Relaxed structures: P-3m1 ThCu2P2(10-11) on R-3m Sb2Te3(0001)

4 cells of ThCu2P2(10-11) on 7 of Sb2Te3(0001), with [11-2-3] along [10-10]; the film is strained by −1.4% and −4.0% in the plane and +1.9% along its normal. The learned potential PET-MAD placed the film on the substrate, for up to three pairs of terminations. DFT then relaxed up to 6 Å on each side of the interface, with the rest of the substrate held and the rest of the film rigid, and the same atoms of each slab alone.

The interface (64 Cu, 64 P, 42 Sb, 63 Te and 32 Th atoms), relaxed in r2SCAN+rVV10:
265
Lattice="0 7.4168 0 -14.9872 -3.7084 0 0 0 67.2" pbc="T T F"
Te -12.841 0 6.899
Te -8.559 0 6.899
Te -4.277 0 6.899
Te -14.982 3.709 6.899
Te -10.7 3.709 6.899
Te -6.418 3.709 6.899
Te -2.136 3.709 6.899
Sb -12.842 -2.469 8.59
Sb -14.983 1.239 8.59
Sb -10.701 1.239 8.59
Sb -6.419 1.239 8.59
Sb -2.137 1.239 8.59
Sb -8.56 4.948 8.59
Sb -4.278 4.948 8.59
Te -14.985 -1.234 10.562
Te -10.703 -1.234 10.562
Te -6.421 -1.234 10.562
Te -12.844 2.474 10.562
Te -8.562 2.474 10.562
Te -4.28 2.474 10.562
Te -2.139 6.183 10.562
Sb -12.846 0 12.53
Sb -8.564 0 12.53
Sb -4.282 0 12.53
Sb 0 0 12.53
Sb -10.705 3.708 12.53
Sb -6.423 3.708 12.53
Sb -2.141 3.708 12.53
Te -12.846 -2.472 14.231
Te -10.705 1.236 14.231
Te -6.423 1.236 14.231
Te -2.141 1.236 14.231
Te -8.564 4.944 14.231
Te -4.282 4.944 14.231
Te 0 4.944 14.231
Te -10.705 -1.236 17.26
Te -6.423 -1.236 17.26
Te -12.846 2.472 17.26
Te -8.564 2.472 17.26
Te -4.282 2.472 17.26
Te 0 2.472 17.26
Te -2.141 6.181 17.26
Sb -12.846 0 18.961
Sb -8.564 0 18.961
Sb -4.282 0 18.961
Sb 0 0 18.961
Sb -10.705 3.708 18.961
Sb -6.423 3.708 18.961
Sb -2.141 3.708 18.961
Te -12.846 -2.472 20.935
Te -10.705 1.236 20.935
Te -6.423 1.236 20.935
Te -2.141 1.236 20.935
Te -8.564 4.944 20.935
Te -4.282 4.944 20.935
Te 0 4.944 20.935
Sb -10.705 -1.236 22.909
Sb -6.423 -1.236 22.909
Sb -12.846 2.472 22.909
Sb -8.564 2.472 22.909
Sb -4.282 2.472 22.909
Sb 0 2.472 22.909
Sb -2.141 6.181 22.909
Te -12.846 0 24.61
Te -8.564 0 24.61
Te -4.282 0 24.61
Te 0 0 24.61
Te -10.705 3.708 24.61
Te -6.423 3.708 24.61
Te -2.141 3.708 24.61
Te -12.846 -2.472 27.639
Te -10.705 1.236 27.639
Te -6.423 1.236 27.639
Te -2.141 1.236 27.639
Te -8.564 4.944 27.639
Te -4.282 4.944 27.639
Te 0 4.944 27.639
Sb -10.705 -1.236 29.34
Sb -6.423 -1.236 29.34
Sb -12.846 2.472 29.34
Sb -8.564 2.472 29.34
Sb -4.282 2.472 29.34
Sb 0 2.472 29.34
Sb -2.141 6.181 29.34
Te -12.843 -0.042 31.336
Te -8.559 -0.006 31.308
Te -4.276 -0.004 31.304
Te -6.437 3.714 31.279
Te -2.157 3.666 31.34
Te -14.986 3.704 31.383
Te -10.724 3.699 31.393
Sb -6.367 1.224 33.235
Sb -12.756 -2.45 33.268
Sb -10.702 1.157 33.326
Sb -2.032 1.264 33.268
Sb -0.032 4.881 33.333
Sb -8.543 4.993 33.297
Sb -4.273 4.961 33.33
Te -8.553 2.44 34.94
Te -6.381 -1.161 35.007
Te -12.843 2.38 34.965
Te -4.324 2.496 35.012
Te -2.125 6.103 35.035
Te -10.646 -1.288 35.082
Te -0.074 2.475 35.105
Cu -9.768 -1.955 37.709
Cu -6.027 -1.051 37.688
Cu -13.505 -2.925 37.975
Cu -2.277 -0.165 37.991
P -11.36 3.946 37.989
P -7.636 4.855 37.998
P -3.898 5.764 38.001
P -0.128 6.71 37.966
Th -1.505 4.293 38.073
Th -12.737 1.543 38.202
Th -9 2.464 38.227
Th -5.264 3.367 38.18
P -14.106 -0.868 38.539
P -10.368 0.045 38.536
P -6.628 0.947 38.511
P -2.874 1.896 38.52
Cu -11.921 -1.501 39.295
Cu -8.204 -0.6 39.27
Cu -4.479 0.329 39.27
Cu -0.699 1.289 39.287
Cu -14.976 2.544 40.293
Cu -11.227 3.481 40.322
Cu -7.484 4.399 40.321
Cu -3.731 5.317 40.309
P -1.609 4.769 41.023
P -12.854 2.001 41.069
P -9.105 2.924 41.086
P -5.359 3.845 41.059
Th -2.985 2.295 41.349
Th -14.234 -0.481 41.361
Th -10.48 0.44 41.367
Th -6.732 1.36 41.353
P -11.86 -2.053 41.616
P -8.114 -1.132 41.608
P -4.367 -0.208 41.607
P -0.618 0.722 41.61
Cu -13.485 3.87 42.382
Cu -9.74 4.798 42.385
Cu -5.993 5.717 42.376
Cu -2.243 6.634 42.364
Cu -12.731 1.519 43.414
Cu -8.984 2.446 43.414
Cu -5.237 3.373 43.414
Cu -1.49 4.3 43.414
P -14.354 0.021 44.198
P -10.607 0.948 44.198
P -6.861 1.875 44.198
P -3.114 2.802 44.198
Th -11.995 -1.548 44.456
Th -8.249 -0.621 44.456
Th -4.502 0.306 44.456
Th -0.755 1.233 44.456
P -13.385 3.373 44.71
P -9.638 4.3 44.71
P -5.891 5.227 44.71
P -2.145 6.154 44.71
Cu -11.262 2.803 45.493
Cu -7.515 3.73 45.493
Cu -3.768 4.657 45.493
Cu -0.021 5.584 45.493
Cu -14.188 -0.49 46.527
Cu -10.441 0.437 46.527
Cu -6.694 1.364 46.527
Cu -2.947 2.291 46.527
P -12.064 -1.062 47.31
P -8.318 -0.135 47.31
P -4.571 0.792 47.31
P -0.824 1.72 47.31
Th -13.452 3.859 47.569
Th -9.706 4.786 47.569
Th -5.959 5.713 47.569
Th -2.212 6.64 47.569
P -14.842 1.363 47.823
P -11.095 2.291 47.823
P -7.348 3.218 47.823
P -3.602 4.145 47.823
Cu -12.718 0.793 48.606
Cu -8.972 1.72 48.606
Cu -5.225 2.647 48.606
Cu -1.478 3.574 48.606
Cu -11.898 -1.573 49.639
Cu -8.151 -0.646 49.639
Cu -4.404 0.281 49.639
Cu -0.657 1.208 49.639
P -13.521 -3.071 50.423
P -9.774 -2.144 50.423
P -6.028 -1.217 50.423
P -2.281 -0.29 50.423
Th -14.909 1.85 50.681
Th -11.162 2.777 50.681
Th -7.416 3.704 50.681
Th -3.669 4.631 50.681
P -12.552 0.281 50.936
P -8.805 1.208 50.936
P -5.058 2.135 50.936
P -1.312 3.062 50.936
Cu -14.175 -1.216 51.718
Cu -10.429 -0.289 51.718
Cu -6.682 0.638 51.718
Cu -2.935 1.565 51.718
Cu -13.355 3.834 52.752
Cu -9.608 4.762 52.752
Cu -5.861 5.689 52.752
Cu -2.114 6.616 52.752
P -14.978 2.336 53.536
P -11.231 3.263 53.536
P -7.484 4.19 53.536
P -3.738 5.117 53.536
Th -12.619 0.767 53.794
Th -8.872 1.694 53.794
Th -5.126 2.621 53.794
Th -1.379 3.549 53.794
P -14.009 -1.728 54.048
P -10.262 -0.801 54.048
P -6.515 0.126 54.048
P -2.768 1.053 54.048
Cu -11.886 -2.299 54.831
Cu -8.139 -1.372 54.831
Cu -4.392 -0.445 54.831
Cu -0.645 0.483 54.831
Cu -14.812 1.825 55.864
Cu -11.065 2.752 55.864
Cu -7.318 3.679 55.864
Cu -3.571 4.606 55.864
P -12.719 1.281 56.623
P -8.972 2.208 56.623
P -5.225 3.135 56.623
P -1.479 4.063 56.623
Th -14.115 -1.218 56.868
Th -10.368 -0.291 56.868
Th -6.621 0.636 56.868
Th -2.875 1.563 56.868
P -11.752 -2.772 57.197
P -8.005 -1.845 57.197
P -4.258 -0.918 57.197
P -0.511 0.009 57.197
Cu -13.381 3.159 57.973
Cu -9.634 4.086 57.973
Cu -5.888 5.013 57.973
Cu -2.141 5.94 57.973
Cu -12.648 0.731 58.891
Cu -8.901 1.658 58.891
Cu -5.154 2.585 58.891
Cu -1.408 3.512 58.891
P -14.219 -0.816 59.721
P -10.472 0.112 59.721
P -6.725 1.039 59.721
P -2.978 1.966 59.721
Th -11.849 -2.297 59.998
Th -8.102 -1.369 59.998
Th -4.355 -0.442 59.998
Th -0.608 0.485 59.998
Cu -14.837 1.255 60.218
Cu -11.09 2.182 60.218
Cu -7.343 3.109 60.218
Cu -3.596 4.036 60.218
P -13.228 2.741 60.374
P -9.481 3.668 60.374
P -5.734 4.595 60.374
P -1.987 5.522 60.374

The strained slab of P-3m1 ThCu2P2(10-11) alone (64 Cu, 64 P and 32 Th atoms), relaxed in r2SCAN+rVV10:
160
Lattice="0 7.4168 0 -14.9872 -3.7084 0 0 0 35.84" pbc="T T F"
P -11.389 3.881 6.705
P -7.642 4.808 6.706
P -3.895 5.735 6.705
P -0.148 6.662 6.706
Cu -13.525 -2.982 6.79
Cu -9.778 -2.055 6.791
Cu -6.032 -1.128 6.79
Cu -2.285 -0.201 6.79
Th -12.769 1.507 7.049
Th -9.022 2.434 7.049
Th -5.275 3.361 7.05
Th -1.528 4.288 7.05
P -14.138 -0.913 7.292
P -10.391 0.015 7.292
P -6.644 0.942 7.292
P -2.897 1.869 7.292
Cu -11.962 -1.527 8.082
Cu -8.215 -0.6 8.082
Cu -4.468 0.328 8.082
Cu -0.722 1.255 8.082
Cu -11.241 3.467 9.084
Cu -7.495 4.394 9.084
Cu -3.748 5.322 9.084
Cu -0.001 6.249 9.084
P -12.865 1.98 9.855
P -9.118 2.907 9.855
P -5.371 3.834 9.855
P -1.625 4.762 9.855
Th -14.239 -0.52 10.148
Th -10.492 0.407 10.148
Th -6.745 1.334 10.148
Th -2.998 2.262 10.148
P -11.874 -2.083 10.403
P -8.127 -1.156 10.403
P -4.38 -0.229 10.403
P -0.633 0.698 10.403
Cu -13.502 3.847 11.179
Cu -9.755 4.774 11.179
Cu -6.008 5.702 11.179
Cu -2.261 6.629 11.179
Cu -12.746 1.504 12.206
Cu -8.999 2.431 12.206
Cu -5.253 3.358 12.206
Cu -1.506 4.285 12.206
P -14.37 0.005 12.99
P -10.623 0.932 12.99
P -6.876 1.86 12.99
P -3.129 2.787 12.99
Th -12.011 -1.563 13.248
Th -8.264 -0.636 13.248
Th -4.517 0.291 13.248
Th -0.77 1.218 13.248
P -13.4 3.358 13.503
P -9.653 4.285 13.503
P -5.907 5.212 13.503
P -2.16 6.139 13.503
Cu -11.277 2.787 14.286
Cu -7.53 3.714 14.286
Cu -3.783 4.642 14.286
Cu -0.036 5.569 14.286
Cu -14.203 -0.506 15.319
Cu -10.456 0.421 15.319
Cu -6.709 1.349 15.319
Cu -2.963 2.276 15.319
P -12.08 -1.077 16.103
P -8.333 -0.15 16.103
P -4.586 0.777 16.103
P -0.839 1.704 16.103
Th -13.468 3.844 16.361
Th -9.721 4.771 16.361
Th -5.974 5.698 16.361
Th -2.227 6.625 16.361
P -14.857 1.348 16.615
P -11.11 2.275 16.615
P -7.364 3.203 16.615
P -3.617 4.13 16.615
Cu -12.734 0.778 17.398
Cu -8.987 1.705 17.398
Cu -5.24 2.632 17.398
Cu -1.493 3.559 17.398
Cu -11.913 -1.588 18.431
Cu -8.166 -0.661 18.431
Cu -4.42 0.266 18.431
Cu -0.673 1.193 18.431
P -13.536 -3.087 19.215
P -9.79 -2.159 19.215
P -6.043 -1.232 19.215
P -2.296 -0.305 19.215
Th -14.925 1.834 19.474
Th -11.178 2.761 19.474
Th -7.431 3.689 19.474
Th -3.684 4.616 19.474
P -12.567 0.266 19.728
P -8.82 1.193 19.728
P -5.074 2.12 19.728
P -1.327 3.047 19.728
Cu -14.191 -1.232 20.511
Cu -10.444 -0.304 20.511
Cu -6.697 0.623 20.511
Cu -2.95 1.55 20.511
Cu -13.37 3.819 21.544
Cu -9.623 4.746 21.544
Cu -5.876 5.673 21.544
Cu -2.13 6.601 21.544
P -11.247 3.248 22.328
P -7.5 4.175 22.328
P -3.753 5.102 22.328
P -0.006 6.029 22.328
Th -12.634 0.752 22.586
Th -8.888 1.679 22.586
Th -5.141 2.606 22.586
Th -1.394 3.533 22.586
P -14.024 -1.744 22.841
P -10.277 -0.816 22.841
P -6.53 0.111 22.841
P -2.784 1.038 22.841
Cu -11.901 -2.314 23.623
Cu -8.154 -1.387 23.623
Cu -4.407 -0.46 23.623
Cu -0.66 0.467 23.623
Cu -14.827 1.81 24.657
Cu -11.08 2.737 24.657
Cu -7.333 3.664 24.657
Cu -3.586 4.591 24.657
P -12.734 1.266 25.416
P -8.987 2.193 25.416
P -5.241 3.12 25.416
P -1.494 4.047 25.416
Th -14.13 -1.234 25.661
Th -10.383 -0.307 25.661
Th -6.637 0.621 25.661
Th -2.89 1.548 25.661
P -11.767 -2.788 25.989
P -8.02 -1.86 25.989
P -4.273 -0.933 25.989
P -0.526 -0.006 25.989
Cu -13.396 3.143 26.765
Cu -9.65 4.07 26.765
Cu -5.903 4.997 26.765
Cu -2.156 5.925 26.765
Cu -12.663 0.716 27.683
Cu -8.917 1.643 27.683
Cu -5.17 2.57 27.683
Cu -1.423 3.497 27.683
P -14.234 -0.831 28.514
P -10.487 0.096 28.514
P -6.74 1.023 28.514
P -2.994 1.951 28.514
Th -11.864 -2.312 28.79
Th -8.117 -1.385 28.79
Th -4.37 -0.458 28.79
Th -0.624 0.47 28.79
Cu -14.852 1.239 29.011
Cu -11.105 2.166 29.011
Cu -7.359 3.094 29.011
Cu -3.612 4.021 29.011
P -13.243 2.725 29.167
P -9.496 3.653 29.167
P -5.749 4.58 29.167
P -2.002 5.507 29.167
